Relaxed structures: SiP

A uniaxial stress strained SiP along [010]. Positive strain is tensile. The atoms and the rest of the lattice relaxed, so that the only stress is the imposed one.

SiP (C2/m), relaxed in r2SCAN+D4:
{"group": "C2/m", "cell": {"a": 15.865, "b": 3.521, "c": 9.352, "beta": 107.87}, "sites": [["P", "4i", 0.043, 0, 0.3224], ["P", "4i", 0.1495, 0.5, 0.0546], ["P", "4i", 0.1662, 0.5, 0.6706], ["Si", "4i", 0.0686, 0, 0.0942], ["Si", "4i", 0.1325, 0.5, 0.4181], ["Si", "4i", 0.2401, 0.5, 0.2944]]}

SiP (C2/m), relaxed in HSE06+D3(BJ):
{"group": "C2/m", "cell": {"a": 15.071, "b": 3.489, "c": 9.004, "beta": 104.69}, "sites": [["P", "4i", 0.0388, 0, 0.3283], ["P", "4i", 0.1546, 0.5, 0.0492], ["P", "4i", 0.1587, 0.5, 0.6791], ["Si", "4i", 0.0695, 0, 0.0936], ["Si", "4i", 0.1305, 0.5, 0.4224], ["Si", "4i", 0.2443, 0.5, 0.2906]]}

SiP (C2/m), -1.5% uniaxial strain along [010], relaxed in r2SCAN+D3(BJ):
{"group": "C2/m", "cell": {"a": 15.852, "b": 3.465, "c": 9.294, "beta": 107.4}, "sites": [["P", "4i", 0.0417, 0, 0.3233], ["P", "4i", 0.15, 0.5, 0.0536], ["P", "4i", 0.1656, 0.5, 0.6724], ["Si", "4i", 0.0682, 0, 0.0942], ["Si", "4i", 0.1322, 0.5, 0.4189], ["Si", "4i", 0.2399, 0.5, 0.2938]]}

SiP (C2/m), -1.5% uniaxial strain along [010], relaxed in rVV10:
{"group": "C2/m", "cell": {"a": 15.878, "b": 3.515, "c": 9.325, "beta": 106.21}, "sites": [["P", "4i", 0.0406, 0, 0.3255], ["P", "4i", 0.1512, 0.5, 0.0516], ["P", "4i", 0.1644, 0.5, 0.675], ["Si", "4i", 0.0681, 0, 0.0932], ["Si", "4i", 0.1313, 0.5, 0.4197], ["Si", "4i", 0.2403, 0.5, 0.292]]}

SiP (C2/m), -1.5% uniaxial strain along [010], relaxed in r2SCAN+D4:
{"group": "C2/m", "cell": {"a": 16.003, "b": 3.468, "c": 9.358, "beta": 108.0}, "sites": [["P", "4i", 0.0425, 0, 0.3224], ["P", "4i", 0.1491, 0.5, 0.0547], ["P", "4i", 0.1669, 0.5, 0.671], ["Si", "4i", 0.0681, 0, 0.0944], ["Si", "4i", 0.1326, 0.5, 0.4182], ["Si", "4i", 0.2392, 0.5, 0.2946]]}

SiP (C2/m), -1.5% uniaxial strain along [010], relaxed in HSE06+D3(BJ):
{"group": "C2/m", "cell": {"a": 15.205, "b": 3.437, "c": 9.019, "beta": 104.93}, "sites": [["P", "4i", 0.0382, 0, 0.3279], ["P", "4i", 0.1542, 0.5, 0.0494], ["P", "4i", 0.1594, 0.5, 0.6789], ["Si", "4i", 0.069, 0, 0.0938], ["Si", "4i", 0.1306, 0.5, 0.4223], ["Si", "4i", 0.2434, 0.5, 0.291]]}

SiP (C2/m), +1.5% uniaxial strain along [010], relaxed in r2SCAN+D3(BJ):
{"group": "C2/m", "cell": {"a": 15.568, "b": 3.571, "c": 9.283, "beta": 107.14}, "sites": [["P", "4i", 0.0427, 0, 0.3234], ["P", "4i", 0.151, 0.5, 0.0535], ["P", "4i", 0.1642, 0.5, 0.6716], ["Si", "4i", 0.0693, 0, 0.0937], ["Si", "4i", 0.1319, 0.5, 0.4185], ["Si", "4i", 0.2417, 0.5, 0.2933]]}

SiP (C2/m), +1.5% uniaxial strain along [010], relaxed in rVV10:
{"group": "C2/m", "cell": {"a": 15.552, "b": 3.622, "c": 9.293, "beta": 105.64}, "sites": [["P", "4i", 0.0407, 0, 0.3264], ["P", "4i", 0.1524, 0.5, 0.0516], ["P", "4i", 0.1629, 0.5, 0.6752], ["Si", "4i", 0.0691, 0, 0.0931], ["Si", "4i", 0.1304, 0.5, 0.42], ["Si", "4i", 0.242, 0.5, 0.2915]]}

SiP (C2/m), +1.5% uniaxial strain along [010], relaxed in r2SCAN+D4:
{"group": "C2/m", "cell": {"a": 15.715, "b": 3.573, "c": 9.348, "beta": 107.76}, "sites": [["P", "4i", 0.0435, 0, 0.3223], ["P", "4i", 0.1501, 0.5, 0.0546], ["P", "4i", 0.1654, 0.5, 0.6701], ["Si", "4i", 0.0692, 0, 0.094], ["Si", "4i", 0.1324, 0.5, 0.4178], ["Si", "4i", 0.241, 0.5, 0.2942]]}

SiP (C2/m), +1.5% uniaxial strain along [010], relaxed in HSE06+D3(BJ):
{"group": "C2/m", "cell": {"a": 14.92, "b": 3.542, "c": 8.99, "beta": 104.46}, "sites": [["P", "4i", 0.0394, 0, 0.3288], ["P", "4i", 0.1552, 0.5, 0.049], ["P", "4i", 0.1578, 0.5, 0.6791], ["Si", "4i", 0.0701, 0, 0.0933], ["Si", "4i", 0.1304, 0.5, 0.4224], ["Si", "4i", 0.2454, 0.5, 0.2902]]}

SiP (C2/m), +3% uniaxial strain along [010], relaxed in r2SCAN+D3(BJ):
{"group": "C2/m", "cell": {"a": 15.403, "b": 3.623, "c": 9.271, "beta": 106.96}, "sites": [["P", "4i", 0.0433, 0, 0.3235], ["P", "4i", 0.1516, 0.5, 0.0533], ["P", "4i", 0.1632, 0.5, 0.6713], ["Si", "4i", 0.07, 0, 0.0935], ["Si", "4i", 0.1318, 0.5, 0.4184], ["Si", "4i", 0.2428, 0.5, 0.2929]]}

SiP (C2/m), +3% uniaxial strain along [010], relaxed in rVV10:
{"group": "C2/m", "cell": {"a": 15.424, "b": 3.675, "c": 9.299, "beta": 105.72}, "sites": [["P", "4i", 0.0417, 0, 0.3256], ["P", "4i", 0.153, 0.5, 0.0513], ["P", "4i", 0.1618, 0.5, 0.6741], ["Si", "4i", 0.0698, 0, 0.0927], ["Si", "4i", 0.1308, 0.5, 0.4193], ["Si", "4i", 0.2432, 0.5, 0.2911]]}

SiP (C2/m), +3% uniaxial strain along [010], relaxed in r2SCAN+D4:
{"group": "C2/m", "cell": {"a": 15.55, "b": 3.626, "c": 9.335, "beta": 107.57}, "sites": [["P", "4i", 0.044, 0, 0.3224], ["P", "4i", 0.1507, 0.5, 0.0544], ["P", "4i", 0.1645, 0.5, 0.6698], ["Si", "4i", 0.0698, 0, 0.0938], ["Si", "4i", 0.1323, 0.5, 0.4177], ["Si", "4i", 0.2421, 0.5, 0.2938]]}

SiP (C2/m), +3% uniaxial strain along [010], relaxed in HSE06+D3(BJ):
{"group": "C2/m", "cell": {"a": 14.757, "b": 3.594, "c": 8.973, "beta": 104.19}, "sites": [["P", "4i", 0.0399, 0, 0.3292], ["P", "4i", 0.1559, 0.5, 0.0488], ["P", "4i", 0.1568, 0.5, 0.6792], ["Si", "4i", 0.0707, 0, 0.0931], ["Si", "4i", 0.1303, 0.5, 0.4225], ["Si", "4i", 0.2466, 0.5, 0.2898]]}

SiP (C2/m), +3% uniaxial strain along [010], other dimensions held, relaxed in r2SCAN+D3(BJ):
{"group": "C2/m", "cell": {"a": 15.719, "b": 3.623, "c": 9.288, "beta": 107.28}, "sites": [["P", "4i", 0.0452, 0, 0.3251], ["P", "4i", 0.1493, 0.5, 0.0532], ["P", "4i", 0.1668, 0.5, 0.6728], ["Si", "4i", 0.0693, 0, 0.0937], ["Si", "4i", 0.1329, 0.5, 0.4192], ["Si", "4i", 0.2408, 0.5, 0.2924]]}

SiP (C2/m), +3% uniaxial strain along [010], other dimensions held, relaxed in rVV10:
{"group": "C2/m", "cell": {"a": 15.727, "b": 3.675, "c": 9.314, "beta": 106.02}, "sites": [["P", "4i", 0.0436, 0, 0.3271], ["P", "4i", 0.1508, 0.5, 0.051], ["P", "4i", 0.1651, 0.5, 0.6754], ["Si", "4i", 0.0692, 0, 0.0928], ["Si", "4i", 0.1319, 0.5, 0.42], ["Si", "4i", 0.2413, 0.5, 0.2905]]}

SiP (C2/m), +3% uniaxial strain along [010], other dimensions held, relaxed in r2SCAN+D4:
{"group": "C2/m", "cell": {"a": 15.872, "b": 3.626, "c": 9.352, "beta": 107.89}, "sites": [["P", "4i", 0.046, 0, 0.3242], ["P", "4i", 0.1483, 0.5, 0.0542], ["P", "4i", 0.1681, 0.5, 0.6714], ["Si", "4i", 0.0691, 0, 0.0939], ["Si", "4i", 0.1335, 0.5, 0.4186], ["Si", "4i", 0.24, 0.5, 0.2931]]}

SiP (C2/m), +3% uniaxial strain along [010], other dimensions held, relaxed in HSE06+D3(BJ):
{"group": "C2/m", "cell": {"a": 15.065, "b": 3.594, "c": 9.006, "beta": 104.69}, "sites": [["P", "4i", 0.0417, 0, 0.3297], ["P", "4i", 0.1537, 0.5, 0.049], ["P", "4i", 0.1602, 0.5, 0.6793], ["Si", "4i", 0.0702, 0, 0.0931], ["Si", "4i", 0.1313, 0.5, 0.4224], ["Si", "4i", 0.2447, 0.5, 0.2896]]}
